Relaxed point defects in Mg5H22As4O26 (P-1)

Each is one defect in a periodic cell, named by the atoms that it adds and removes. Nearby atoms may have rearranged, and its site needn't be the most stable one. Unless it was free, the lattice is the bulk crystal's, which may come from another functional.

O in place of one As atom (As7H44Mg10O53, charge -2, atomic moments summing to 0.9 μB), loosely relaxed in r2SCAN:
114
Lattice="-5.8344 7.7068 -0.0273 -1.6701 -1.3858 -10.2058 -7.4117 -7.6962 -0.0044" pbc="T T T"
Mg -8.25 -1.373 -10.181
H -9.236 1.32 -10.163
H -10.062 -6.455 -10.117
O -13.077 -0.704 -9.794
O -9.931 -7.312 -9.652
O -6.368 -0.658 -9.706
O -8.979 0.493 -9.686
H -12.988 0.262 -9.631
H -6.278 0.304 -9.538
O -7.205 -5.586 -9.441
O -6.379 2.187 -9.396
H -12.474 -1.124 -9.148
H -5.763 -1.149 -9.111
H -6.405 -5.43 -8.875
H -5.547 2.407 -8.896
H -7.944 -5.388 -8.822
H -8.749 0.731 -8.767
H -7.113 2.351 -8.768
H -9.581 -7.117 -8.747
H -10.548 -2.203 -8.314
O -7.901 5.631 -8.263
H -3.966 -2.196 -8.243
O -8.643 -1.935 -8.182
H -10.054 -4.728 -7.892
H -11.57 -3.363 -7.914
O -11.43 -2.381 -7.928
O -4.894 -2.225 -7.914
O -4.241 2.714 -7.866
H -8.86 -3.661 -7.769
H -5.174 -3.188 -7.837
O -5.359 -4.749 -7.694
O -9.092 -4.616 -7.655
H -9.421 2.964 -7.653
H -8.227 4.023 -7.745
O -11.826 0.191 -7.48
H -12.752 0.479 -7.503
O -8.443 3.076 -7.528
O -8.769 -7.268 -7.234
O -7.789 0.517 -7.107
H -6.308 0.462 -7.134
O -5.272 0.376 -7.046
As -1.682 -1.193 -6.826
As -8.298 -1.084 -6.756
O -5.723 -5.398 -6.529
As -4.662 1.91 -6.44
Mg -11.654 -1.262 -6.178
O -6.904 -4.88 -6.006
Mg -5.027 -1.472 -5.998
O -6.205 5.807 -6.045
Mg -8.776 -5.744 -5.85
O -7.035 -1.865 -5.94
O -3.064 -1.186 -5.858
O -9.679 -0.939 -5.802
Mg -7.951 2.101 -5.66
O -5.981 2.639 -5.699
O -3.354 1.661 -5.422
O -11.466 -2.999 -4.868
O -4.958 -3.082 -4.799
O -9.749 2.228 -4.725
O -8.83 -3.976 -4.65
O -7.915 3.849 -4.597
Mg -6.883 -3.392 -4.503
Mg -6.06 4.399 -4.501
O -5.181 -0.221 -4.379
O -11.819 -0.095 -4.442
O -8.665 -7.14 -4.267
O -7.812 0.58 -4.184
Mg -3.183 -0.17 -4.101
Mg -9.876 0.328 -4.131
As -9.515 3.844 -3.997
As -10.162 -3.303 -3.856
As -13.199 -0.165 -3.467
As -6.553 -0.222 -3.397
O -3.19 -2.003 -3.184
O -9.615 -1.773 -3.187
H -8.594 -1.808 -3.068
O -6.148 5.91 -3.107
H -2.247 -2.113 -2.968
O -7.058 -1.82 -3.045
O -6.651 -4.485 -2.669
O -5.801 3.253 -2.66
H -6.87 -5.437 -2.464
O -10.596 -4.212 -2.499
H -6.019 2.304 -2.485
H -5.681 -4.384 -2.413
H -3.215 1.794 -2.359
H -4.831 3.347 -2.448
O -9.879 3.382 -2.365
O -3.408 0.821 -2.292
H -9.9 1.88 -2.18
O -10.011 0.85 -2.133
O -7.092 -7.04 -1.983
O -6.158 0.6 -1.959
H -4.347 0.739 -1.989
H -10.893 0.701 -1.738
H -5.413 5.677 -1.557
H -7.113 3.974 -1.5
H -7.83 -3.76 -1.447
H -6.141 -2.046 -1.431
H -8.686 3.922 -1.402
H -9.383 -3.78 -1.334
H -2.525 -0.286 -1.064
H -9.069 -0.159 -1.029
O -7.851 4.133 -0.874
O -8.564 -3.567 -0.819
H -2.04 -1.753 -0.674
H -8.585 -1.642 -0.66
O -5.079 5.858 -0.643
O -5.861 -1.85 -0.513
O -1.923 -0.794 -0.484
O -8.461 -0.691 -0.464
H -4.936 5.006 -0.173
H -5.678 -2.715 -0.068
Mg -0.047 -0.046 -0.019

Mg in place of one As atom (As7H44Mg11O52, charge -3), relaxed in r2SCAN:
114
Lattice="-5.8344 7.7068 -0.0273 -1.6701 -1.3858 -10.2058 -7.4117 -7.6962 -0.0044" pbc="T T T"
H -9.927 -6.336 -10.106
H -9.233 1.263 -10.139
O -6.421 -0.75 -9.708
O -9.05 0.408 -9.665
O -9.804 -7.192 -9.622
O -12.958 -0.767 -9.609
H -12.73 0.179 -9.548
H -6.298 0.21 -9.547
O -6.448 2.109 -9.514
O -6.949 -5.428 -9.346
H -5.789 -1.26 -9.166
H -12.335 -1.27 -9.046
H -5.619 2.382 -9.043
H -7.177 2.332 -8.89
H -7.729 -5.33 -8.765
H -8.724 0.634 -8.768
H -9.449 -7.007 -8.721
H -6.165 -5.286 -8.717
O -7.926 5.689 -8.264
H -3.947 -2.318 -8.189
H -10.462 -2.217 -8.229
O -8.66 -2.039 -8.246
H -11.609 -3.302 -7.951
O -4.343 2.797 -7.967
H -10.021 -4.764 -7.893
O -4.869 -2.428 -7.861
O -11.393 -2.323 -7.918
H -8.856 -3.698 -7.785
H -8.203 3.972 -7.835
H -5.034 -3.429 -7.724
H -9.425 2.868 -7.699
O -8.389 3.018 -7.658
O -9.082 -4.645 -7.606
O -10.906 2.692 -7.575
H -12.915 0.429 -7.368
O -11.904 0.361 -7.32
O -8.672 -7.267 -7.199
O -7.807 0.403 -7.179
H -6.359 0.426 -7.213
O -5.314 0.395 -7.121
As -8.273 -1.206 -6.81
As -1.711 -1.171 -6.804
As -4.769 1.974 -6.55
As -11.397 1.691 -6.18
Mg -11.683 -1.351 -6.116
O -6.237 5.768 -6.068
O -7.008 -1.972 -5.996
Mg -5.048 -1.496 -6.017
O -3.102 -1.153 -5.852
O -9.659 -1.122 -5.867
Mg -8.016 2.139 -5.778
O -6.092 2.688 -5.79
Mg -8.842 -5.7 -5.685
O -6.894 -5.104 -5.632
O -3.481 1.768 -5.523
O -9.89 1.791 -5.387
O -11.715 0.228 -4.857
O -11.563 -2.938 -4.804
O -8.914 -3.855 -4.654
O -4.929 -3.064 -4.704
O -8.093 3.823 -4.599
Mg -6.161 4.381 -4.485
Mg -6.898 -3.491 -4.361
O -5.23 -0.191 -4.412
O -8.886 -6.946 -4.251
O -7.851 0.667 -4.253
Mg -9.835 0.165 -4.192
Mg -3.197 0.018 -4.101
As -10.234 -3.26 -3.819
As -3.568 -3.234 -3.687
Mg -13.172 0.066 -3.571
As -6.612 -0.161 -3.448
O -9.69 -1.711 -3.174
H -8.65 -1.754 -3.078
O -7.169 -1.735 -3.116
O -3.088 -1.74 -3.068
O -6.158 5.863 -3.099
H -7.125 5.947 -2.936
O -5.873 3.186 -2.711
O -6.778 -4.345 -2.54
O -10.685 -4.148 -2.465
H -6.073 2.242 -2.486
H -4.915 3.336 -2.481
O -9.77 3.474 -2.396
H -5.847 -4.275 -2.261
O -10.073 0.874 -2.275
H -9.89 1.86 -2.308
H -3.298 1.881 -2.314
O -3.509 0.915 -2.229
H -6.903 -5.954 -1.986
O -6.254 0.627 -1.982
H -11.059 0.797 -1.998
H -4.434 0.827 -1.91
O -6.793 -6.925 -1.803
H -7.754 -3.838 -1.554
H -5.486 5.79 -1.645
H -6.242 -2.163 -1.448
H -7.054 3.959 -1.438
H -9.343 -3.773 -1.298
H -8.605 3.886 -1.318
H -9.153 -0.252 -1.073
H -2.472 -0.111 -1.139
O -8.494 -3.539 -0.863
O -7.776 4.089 -0.786
H -8.599 -1.724 -0.71
H -2.024 -1.562 -0.719
O -5.123 5.917 -0.707
O -5.889 -1.878 -0.583
O -8.523 -0.758 -0.514
O -1.889 -0.613 -0.528
H -5.004 5.041 -0.291
H -5.597 -2.689 -0.085
Mg -6.645 -0.047 -0.034
Mg -13.195 0.059 -0.04

H in place of one O atom (As8H45Mg10O51, charge +1), relaxed in r2SCAN:
114
Lattice="-5.8344 7.7068 -0.0273 -1.6701 -1.3858 -10.2058 -7.4117 -7.6962 -0.0044" pbc="T T T"
Mg -8.295 -1.376 -10.214
H -10.047 -6.428 -10.084
H -9.243 1.267 -10.059
O -13.065 -0.786 -9.759
O -6.424 -0.553 -9.775
H -6.308 0.425 -9.698
O -9.858 -7.281 -9.622
H -12.966 0.17 -9.601
O -9.112 0.428 -9.56
O -7.215 -5.582 -9.497
O -6.187 2.178 -9.506
H -5.712 -0.956 -9.251
H -12.441 -1.277 -9.183
H -6.329 -5.645 -9.114
H -5.325 2.37 -9.05
H -9.475 -7.054 -8.753
H -7.836 -5.345 -8.76
H -6.85 2.403 -8.821
H -8.64 0.615 -8.714
H -5.187 -2.904 -8.456
H -8.862 2.859 -8.366
H -10.551 -2.131 -8.327
H -3.818 -2.122 -8.26
O -8.621 -2.035 -8.231
O -7.914 5.669 -8.238
H -11.617 -3.242 -7.952
O -11.457 -2.255 -7.963
O -4.764 -2.199 -7.954
O -11.604 -4.882 -7.829
H -9.942 -4.76 -7.836
H -8.788 -3.679 -7.766
H -8.027 4.072 -7.848
O -8.203 3.092 -7.696
O -8.978 -4.644 -7.595
H -5.115 -4.916 -7.491
H -7.273 -7.27 -7.155
O -7.814 0.42 -7.153
H -6.275 0.46 -7.2
O -8.536 -7.313 -7.125
O -5.253 0.411 -7.079
O -11.935 0.459 -7.144
As -8.289 -1.196 -6.796
As -1.669 -1.226 -6.773
As -4.691 1.963 -6.46
As -11.372 1.904 -6.376
Mg -11.661 -1.448 -6.09
O -7.011 -1.973 -5.991
Mg -5.053 -1.445 -6.04
O -6.223 5.704 -6.023
O -9.681 -1.142 -5.839
O -3.063 -1.126 -5.835
Mg -7.995 2.01 -5.773
Mg -8.805 -5.646 -5.706
O -6.043 2.617 -5.699
O -6.848 -5.09 -5.591
O -10.004 1.682 -5.436
O -3.384 1.69 -5.435
O -11.536 -3.053 -4.774
O -4.912 -3.075 -4.754
O -8.095 3.729 -4.616
O -8.881 -3.965 -4.529
Mg -6.127 4.287 -4.462
Mg -6.925 -3.376 -4.408
O -11.862 -0.195 -4.447
O -5.235 -0.229 -4.383
O -8.694 -7.107 -4.235
O -7.898 0.599 -4.241
Mg -9.864 0.051 -4.148
Mg -3.258 0.071 -4.14
As -3.581 -3.346 -3.755
As -10.227 -3.325 -3.749
As -13.242 -0.166 -3.464
As -6.624 -0.165 -3.421
O -9.665 -1.776 -3.123
O -7.113 -1.77 -3.063
O -3.015 -1.795 -3.141
H -1.982 -1.829 -3.052
O -6.314 5.92 -3.125
H -8.638 -1.818 -3.005
O -6.661 -4.438 -2.585
O -5.92 3.275 -2.594
H -6.878 -5.395 -2.419
O -10.687 -4.189 -2.381
H -6.131 2.316 -2.427
H -4.954 3.374 -2.366
O -9.835 3.497 -2.399
H -5.701 -4.339 -2.346
O -10.081 0.87 -2.282
O -3.465 0.882 -2.268
H -9.894 1.849 -2.291
H -3.285 1.865 -2.268
O -7.046 -7.061 -1.995
O -6.266 0.663 -1.985
H -11.005 0.762 -1.955
H -4.387 0.776 -1.935
H -6.219 -1.987 -1.502
H -5.502 5.636 -1.543
H -7.881 -3.741 -1.375
H -7.104 3.994 -1.295
H -9.436 -3.768 -1.229
H -8.658 3.921 -1.235
H -2.546 -0.163 -1.066
H -9.139 -0.218 -1.022
O -8.604 -3.552 -0.736
H -2.074 -1.636 -0.681
O -7.86 4.154 -0.684
O -5.831 -1.802 -0.617
H -8.641 -1.674 -0.603
O -5.195 5.833 -0.632
O -8.513 -0.712 -0.455
O -1.96 -0.686 -0.475
H -5.715 -2.667 -0.17
H -4.854 5.006 -0.223
Mg -0.041 -0.027 -0.034

H in place of one Mg atom (As8H45Mg9O52, charge -1), relaxed in r2SCAN:
114
Lattice="-5.8344 7.7068 -0.0273 -1.6701 -1.3858 -10.2058 -7.4117 -7.6962 -0.0044" pbc="T T T"
Mg -8.286 -1.334 -10.218
H -9.253 1.364 -10.11
H -10.041 -6.384 -10.011
O -12.996 -0.677 -9.79
O -6.378 -0.676 -9.737
O -8.99 0.523 -9.671
O -9.781 -7.25 -9.621
H -12.86 0.284 -9.645
H -6.249 0.282 -9.571
O -6.309 2.169 -9.464
O -7.054 -5.524 -9.423
H -12.356 -1.173 -9.24
H -5.774 -1.19 -9.161
H -5.477 2.399 -8.974
H -6.221 -5.309 -8.926
H -7.775 -5.335 -8.783
H -8.669 0.725 -8.763
H -7.031 2.358 -8.823
H -9.395 -7.074 -8.732
H -3.894 -2.165 -8.303
H -10.482 -2.139 -8.264
O -8.728 -1.957 -8.282
O -7.83 5.667 -8.279
H -11.599 -3.249 -7.982
O -11.423 -2.27 -7.974
O -4.816 -2.271 -7.981
H -9.986 -4.714 -7.863
H -4.99 -3.256 -7.941
O -4.248 2.8 -7.851
O -4.991 -4.891 -7.799
H -8.813 -3.65 -7.777
H -9.198 2.982 -7.819
H -8.02 4.057 -7.812
O -9.033 -4.603 -7.601
O -8.225 3.104 -7.611
H -12.778 0.423 -7.28
O -8.562 -7.311 -7.183
O -11.775 0.368 -7.153
O -7.847 0.489 -7.196
H -6.316 0.46 -7.191
O -5.284 0.396 -7.089
As -1.642 -1.212 -6.812
As -8.289 -1.145 -6.846
As -11.303 1.949 -6.451
As -4.686 1.931 -6.476
O -7 -1.88 -6.109
Mg -11.627 -1.459 -6.095
Mg -5.077 -1.532 -6.061
O -6.204 5.712 -6.024
O -9.667 -1.142 -5.859
O -3.04 -1.147 -5.871
Mg -8.743 -5.726 -5.823
Mg -7.987 2.046 -5.782
O -6.85 -5.236 -5.688
O -6.004 2.588 -5.66
O -3.35 1.649 -5.495
O -9.975 1.665 -5.451
O -4.805 -3.134 -4.927
O -11.473 -3.114 -4.798
O -8.916 -4.111 -4.466
O -8.023 3.672 -4.514
Mg -6.097 4.284 -4.468
O -11.827 -0.262 -4.433
O -5.187 -0.255 -4.394
O -8.662 -7.142 -4.247
Mg -9.828 0.025 -4.174
Mg -3.21 0.034 -4.191
O -7.855 0.604 -4.244
H -8.108 -4.169 -3.863
As -3.6 -3.369 -3.824
As -10.217 -3.238 -3.675
As -13.212 -0.201 -3.473
As -6.559 -0.112 -3.441
O -9.565 -1.774 -3.158
O -3.022 -1.807 -3.17
H -8.029 -1.81 -3.051
O -6.269 5.888 -3.111
H -2.016 -1.868 -3.039
O -7.016 -1.716 -2.978
H -6.141 -4.204 -2.725
O -7.073 -4.459 -2.562
O -5.862 3.287 -2.599
O -4.127 -4.186 -2.45
H -9.967 1.94 -2.388
H -6.06 2.33 -2.416
H -7.056 -5.429 -2.341
O -10.677 -4.141 -2.325
O -10.082 0.937 -2.345
O -3.424 0.906 -2.323
H -3.249 1.888 -2.305
H -4.905 3.408 -2.34
O -7.021 -7.09 -2.001
O -6.172 0.705 -2.007
H -10.999 0.792 -2.018
H -4.35 0.799 -1.996
H -7.167 3.989 -1.465
H -5.457 5.65 -1.519
H -6.188 -2.025 -1.43
H -7.99 -3.678 -1.264
H -8.729 3.953 -1.337
H -9.521 -3.647 -1.079
H -2.505 -0.189 -1.051
H -9.112 -0.083 -1.145
O -7.898 4.186 -0.839
H -8.68 -1.541 -0.663
O -8.681 -3.446 -0.598
H -2.039 -1.659 -0.647
O -8.503 -0.583 -0.561
O -5.099 5.851 -0.626
O -5.852 -1.798 -0.541
O -1.881 -0.7 -0.499
H -4.901 4.997 -0.172
H -5.635 -2.645 -0.085
Mg -13.222 -0.002 -0.05

As in place of one O atom (As9H44Mg10O51, charge +1), relaxed in r2SCAN:
114
Lattice="-5.8344 7.7068 -0.0273 -1.6701 -1.3858 -10.2058 -7.4117 -7.6962 -0.0044" pbc="T T T"
Mg -14.873 -1.357 -10.235
H -9.288 1.308 -10.054
H -10.009 -6.432 -10.039
O -6.519 -0.572 -9.901
O -13.028 -0.601 -9.785
H -6.337 0.39 -9.771
H -12.91 0.367 -9.656
O -9.898 -7.295 -9.57
O -9.16 0.434 -9.622
O -6.192 2.148 -9.642
O -7.168 -5.542 -9.493
H -5.937 -1.089 -9.313
H -12.397 -1.089 -9.221
H -5.38 2.341 -9.117
H -6.327 -5.316 -9.023
H -6.93 2.336 -9.012
H -7.883 -5.336 -8.849
H -4.246 -2.046 -8.796
H -8.739 0.616 -8.754
H -9.528 -7.097 -8.685
H -10.626 -2.09 -8.282
O -8.743 -2.017 -8.267
O -7.773 5.58 -8.253
H -5.202 -3.117 -8.153
O -5.017 -2.144 -8.187
H -9.017 2.816 -8.063
H -11.708 -3.194 -7.958
O -5.056 -4.902 -7.894
H -10.025 -4.748 -7.86
O -11.54 -2.208 -7.932
H -7.905 3.904 -7.948
O -11.677 -4.79 -7.826
H -8.832 -3.728 -7.783
O -8.068 2.93 -7.821
O -9.057 -4.681 -7.622
H -6.469 0.592 -7.301
H -12.931 0.421 -7.215
O -7.886 0.419 -7.165
O -5.407 0.564 -7.225
O -8.684 -7.384 -7.078
O -11.918 0.385 -7.112
As -1.648 -1.32 -6.789
As -8.397 -1.19 -6.837
As -11.365 1.955 -6.553
As -4.738 2.019 -6.48
Mg -5.307 -1.174 -6.313
O -7.099 -1.975 -6.052
Mg -11.72 -1.492 -6.025
O -3.185 -1.348 -5.868
O -6.298 5.648 -5.871
Mg -8.833 -5.725 -5.775
O -9.759 -1.111 -5.848
O -6.858 -5.09 -5.724
As -3.928 -3.235 -5.745
Mg -7.966 2.04 -5.703
O -6.034 2.636 -5.604
O -3.428 1.568 -5.517
O -10.053 1.795 -5.474
O -11.526 -3.09 -4.699
O -8.912 -4.004 -4.638
Mg -7.027 -3.397 -4.547
O -5.258 -0.298 -4.474
O -11.881 -0.204 -4.426
O -7.924 0.503 -4.329
O -8.737 -7.171 -4.247
Mg -9.898 0.086 -4.171
Mg -6.023 4.203 -4.216
Mg -3.298 -0.006 -4.115
O -7.776 3.347 -3.828
As -10.175 -3.359 -3.734
As -6.641 -0.209 -3.481
As -9.176 4.251 -3.519
As -13.255 -0.153 -3.445
O -9.62 -1.794 -3.155
O -7.07 -1.837 -3.152
H -8.593 -1.837 -3.042
O -2.884 -1.803 -3.027
O -6.244 5.928 -3.024
H -1.838 -1.793 -2.921
O -6.632 -4.423 -2.758
H -6.856 -5.367 -2.549
O -10.482 -4.258 -2.352
H -5.7 -4.281 -2.415
O -5.667 3.264 -2.354
O -3.434 0.824 -2.26
O -10.115 0.905 -2.308
H -3.203 1.794 -2.257
H -5.964 2.319 -2.291
H -9.91 1.871 -2.19
O -4.108 -4.116 -2.138
O -6.296 0.622 -2.06
H -4.715 3.304 -2.087
O -7.083 -6.999 -2.002
H -11.031 0.791 -1.962
H -4.316 0.736 -1.834
H -6.178 -2.007 -1.519
H -5.379 5.719 -1.511
H -7.773 -3.719 -1.353
H -7.021 3.973 -1.288
H -9.313 -3.808 -1.227
H -9.22 -0.278 -1.063
H -8.589 3.996 -1.073
H -2.466 -0.262 -0.981
O -8.5 -3.558 -0.715
O -5.871 -1.79 -0.615
H -8.66 -1.713 -0.621
O -7.727 4.23 -0.65
O -4.99 5.936 -0.636
H -1.934 -1.701 -0.53
O -8.567 -0.742 -0.505
O -1.879 -0.729 -0.35
H -5.699 -2.648 -0.163
H -4.756 5.081 -0.206
Mg -6.715 0.018 -0.069

As in place of one O atom (As9H44Mg10O51, charge -1), loosely relaxed in r2SCAN:
114
Lattice="-5.8344 7.7068 -0.0273 -1.6701 -1.3858 -10.2058 -7.4117 -7.6962 -0.0044" pbc="T T T"
H -9.201 1.269 -10.199
Mg -7.526 6.261 -10.21
H -10.135 -6.51 -10.041
O -13.075 -0.696 -9.778
O -6.355 -0.674 -9.802
O -8.881 0.452 -9.759
O -7.619 -5.719 -9.704
H -13.096 0.283 -9.654
H -6.278 0.299 -9.69
O -10.023 -7.366 -9.566
O -6.159 2.139 -9.534
H -6.686 -5.503 -9.355
H -5.715 -1.098 -9.177
H -12.456 -1.108 -9.145
H -5.319 2.336 -9.056
H -8.187 -5.455 -8.945
H -8.752 0.689 -8.821
H -6.84 2.356 -8.849
H -9.611 -7.145 -8.702
As -10.749 2.862 -8.579
H -10.55 -2.101 -8.273
H -3.856 -1.822 -8.288
H -4.986 -2.901 -8.16
O -8.66 -1.995 -8.235
O -7.835 5.682 -8.213
O -4.796 -1.892 -8.006
H -8.797 2.926 -7.988
H -11.638 -3.202 -7.915
O -11.465 -2.219 -7.931
H -8.791 -3.672 -7.759
H -10.027 -4.673 -7.743
O -4.246 2.89 -7.737
H -7.727 4.037 -7.725
O -9.047 -4.609 -7.557
O -7.858 3.063 -7.583
H -12.875 0.45 -7.163
H -6.294 0.511 -7.157
O -8.666 -7.273 -7.13
O -7.795 0.422 -7.122
O -11.9 0.357 -6.957
O -5.263 0.489 -7.036
As -8.282 -1.184 -6.794
As -1.667 -1.188 -6.753
As -11.287 2.029 -6.558
As -4.697 2.006 -6.377
Mg -5.039 -1.408 -6.063
O -7.004 -1.969 -5.998
Mg -11.659 -1.427 -6.035
O -6.228 5.743 -5.964
O -9.659 -1.156 -5.81
O -3.054 -1.162 -5.784
Mg -8.003 2.04 -5.752
Mg -8.733 -5.681 -5.749
O -6.794 -5.149 -5.584
O -6.014 2.609 -5.531
O -10.009 1.718 -5.436
O -3.355 1.702 -5.402
O -11.522 -3.065 -4.767
O -4.912 -3.034 -4.764
O -8.865 -3.974 -4.555
Mg -6.901 -3.437 -4.491
O -8.084 3.739 -4.538
O -5.221 -0.221 -4.395
Mg -6.13 4.322 -4.433
O -11.832 -0.293 -4.313
O -8.673 -7.124 -4.214
Mg -9.879 0.114 -4.179
O -7.892 0.609 -4.222
Mg -3.235 0.066 -4.146
As -10.194 -3.322 -3.765
As -3.608 -3.328 -3.753
As -13.245 -0.186 -3.407
As -6.611 -0.178 -3.44
O -9.63 -1.78 -3.131
O -7.098 -1.788 -3.107
O -3.059 -1.781 -3.106
O -6.346 5.905 -3.064
H -8.597 -1.817 -3.047
H -2.033 -1.832 -2.984
O -6.713 -4.43 -2.597
O -5.821 3.227 -2.633
H -6.033 2.27 -2.456
H -6.918 -5.385 -2.421
O -10.639 -4.197 -2.395
H -4.856 3.344 -2.397
O -9.907 3.504 -2.417
H -5.757 -4.322 -2.345
O -10.081 0.89 -2.273
O -3.428 0.872 -2.273
H -9.921 1.876 -2.287
H -3.247 1.852 -2.27
O -6.227 0.631 -2
O -7.077 -7.054 -1.945
H -10.993 0.766 -1.925
H -4.338 0.756 -1.914
H -7.022 3.919 -1.592
H -6.309 -2.012 -1.542
H -5.477 5.627 -1.493
H -8.594 3.9 -1.395
H -7.895 -3.766 -1.301
H -9.452 -3.771 -1.225
H -2.516 -0.28 -1.001
H -9.13 -0.173 -1.027
O -7.742 4.162 -0.965
O -8.642 -3.566 -0.694
H -1.989 -1.754 -0.665
O -5.923 -1.859 -0.649
H -8.663 -1.64 -0.611
O -5.075 5.834 -0.623
O -1.873 -0.794 -0.478
O -8.504 -0.683 -0.474
H -5.895 -2.739 -0.207
H -4.82 4.983 -0.192
Mg -6.569 -0.02 -0.016

As in place of one O atom (As9H44Mg10O51, charge -3), relaxed in r2SCAN:
114
Lattice="-5.8344 7.7068 -0.0273 -1.6701 -1.3858 -10.2058 -7.4117 -7.6962 -0.0044" pbc="T T T"
Mg -8.196 -1.377 -10.194
H -9.19 1.262 -10.168
H -10.131 -6.463 -10.106
O -13.142 -0.711 -9.794
O -6.333 -0.581 -9.804
O -10.046 -7.343 -9.662
O -7.639 -5.716 -9.655
O -8.94 0.432 -9.706
H -6.273 0.395 -9.665
H -13.154 0.259 -9.618
O -6.208 2.159 -9.45
H -6.715 -5.516 -9.279
H -12.547 -1.182 -9.17
H -5.714 -1.013 -9.163
H -8.227 -5.45 -8.91
H -5.35 2.351 -8.948
H -9.727 -7.137 -8.757
H -8.782 0.658 -8.763
H -6.89 2.368 -8.769
H -10.701 -2.097 -8.582
As -4.968 -4.839 -8.469
O -8.595 -2.018 -8.243
H -3.906 -1.812 -8.233
O -7.951 5.754 -8.229
H -11.66 -3.286 -8.078
H -5.069 -2.858 -8.081
O -11.562 -2.254 -8.149
O -4.861 -1.852 -7.979
O -11.664 -4.798 -7.908
H -8.859 2.964 -7.936
H -10.057 -4.667 -7.778
H -8.839 -3.63 -7.768
H -7.795 4.069 -7.654
O -9.081 -4.568 -7.541
O -7.924 3.098 -7.527
O -8.713 -7.207 -7.158
H -6.055 0.747 -7.232
H -12.944 0.42 -7.098
O -7.959 0.431 -7.132
O -5.115 0.675 -6.977
O -11.962 0.297 -6.914
As -8.327 -1.188 -6.786
As -1.752 -1.104 -6.768
As -11.323 1.956 -6.501
As -4.648 2.441 -6.261
Mg -11.698 -1.648 -6.17
Mg -5.101 -1.2 -6.071
O -7.026 -1.904 -5.953
O -6.334 5.796 -6.005
O -9.723 -1.27 -5.824
O -3.115 -1.118 -5.775
Mg -8.795 -5.558 -5.663
O -11.855 -3.587 -5.662
Mg -8.054 1.95 -5.718
O -6.812 -5.163 -5.539
O -6.17 2.407 -5.456
O -10.063 1.617 -5.37
O -3.332 1.757 -5.388
O -4.945 -3.009 -4.798
Mg -6.156 4.23 -4.553
O -8.14 3.718 -4.53
O -8.846 -3.949 -4.362
Mg -6.939 -3.406 -4.438
O -8.637 -7.177 -4.252
O -11.818 -0.536 -4.333
O -5.202 -0.179 -4.33
Mg -3.244 0.164 -4.168
O -7.925 0.504 -4.173
Mg -9.876 -0.06 -4.124
As -3.649 -3.293 -3.775
As -10.276 -3.267 -3.607
As -13.239 -0.295 -3.46
As -6.589 -0.18 -3.384
O -3.063 -1.761 -3.127
O -6.376 5.81 -3.108
O -6.911 -1.814 -3.002
H -2.03 -1.847 -3.045
O -9.485 -1.723 -2.89
H -8.498 -1.838 -2.82
O -6.673 -4.466 -2.572
O -5.667 3.226 -2.634
H -5.9 2.275 -2.456
H -6.906 -5.416 -2.447
O -9.916 3.537 -2.421
H -5.711 -4.372 -2.336
O -10.123 0.906 -2.296
O -3.332 0.921 -2.259
H -9.974 1.889 -2.34
H -4.715 3.333 -2.321
H -3.115 1.945 -2.199
O -10.443 -4.279 -2.143
O -7.062 -7.16 -1.997
O -6.258 0.679 -1.961
H -11.033 0.769 -1.948
H -4.209 0.811 -1.842
H -6.979 3.873 -1.628
H -6.14 -1.969 -1.505
H -5.48 5.563 -1.464
H -8.557 3.846 -1.446
H -7.791 -3.723 -1.254
H -9.359 -3.781 -1.191
H -2.501 -0.269 -1.103
H -9.065 -0.27 -1.031
O -7.706 4.087 -0.999
H -2.015 -1.756 -0.736
O -8.532 -3.515 -0.646
O -5.787 -1.816 -0.591
H -8.563 -1.7 -0.572
O -5.13 5.795 -0.58
O -1.916 -0.804 -0.525
O -8.447 -0.728 -0.431
H -5.824 -2.687 -0.136
H -4.854 4.953 -0.131
Mg -0.077 -0.067 -0.002
